Relaxed crystal structures

BaSn2Bi (P4/mmm), relaxed in r2SCAN:
{"group": "P4/mmm", "cell": {"a": 4.997, "c": 5.118}, "sites": [["Ba", "1a", 0, 0, 0], ["Bi", "1c", 0.5, 0.5, 0], ["Sn", "2e", 0, 0.5, 0.5]]}

BaSn2Bi (Cmcm), relaxed in r2SCAN:
{"group": "Cmcm", "cell": {"a": 7.377, "b": 12.488, "c": 5.889}, "sites": [["Ba", "4c", 0, 0.3405, 0.75], ["Bi", "4c", 0, 0.1439, 0.25], ["Sn", "8g", 0.2051, 0.9265, 0.25]]}

BaHg2Sn2 (I4/mmm), relaxed in PBEsol:
{"group": "I4/mmm", "cell": {"a": 5.094, "c": 11.181}, "sites": [["Ba", "2a", 0, 0, 0], ["Hg", "4d", 0, 0.5, 0.25], ["Sn", "4e", 0, 0, 0.3741]]}

BaPbSn2 (R-3m), relaxed in r2SCAN:
{"group": "R-3m", "cell": {"a": 7.373, "c": 25.059}, "sites": [["Ba", "3a", 0, 0, 0], ["Ba", "6c", 0, 0, 0.2127], ["Pb", "9e", 0.5, 0, 0], ["Sn", "18h", 0.4697, 0.5303, 0.2227]]}

BaInSn4 (P6/mmm), relaxed in PBEsol:
{"group": "P6/mmm", "cell": {"a": 5.321, "c": 7.119}, "sites": [["Ba", "1a", 0, 0, 0], ["In", "1b", 0, 0, 0.5], ["Sn", "4h", "1/3", "2/3", 0.2905]]}

BaPb3Sn2 (P-3m1), relaxed in r2SCAN:
{"group": "P-3m1", "cell": {"a": 5.544, "c": 7.325}, "sites": [["Ba", "1a", 0, 0, 0], ["Pb", "1b", 0, 0, 0.5], ["Sn", "2d", "1/3", "2/3", 0.2763], ["Pb", "2d", "1/3", "2/3", 0.6966]]}

BaPbSn4 (P6/mmm), relaxed in PBEsol:
{"group": "P6/mmm", "cell": {"a": 5.382, "c": 7.076}, "sites": [["Ba", "1a", 0, 0, 0], ["Pb", "1b", 0, 0, 0.5], ["Sn", "4h", "1/3", "2/3", 0.2884]]}
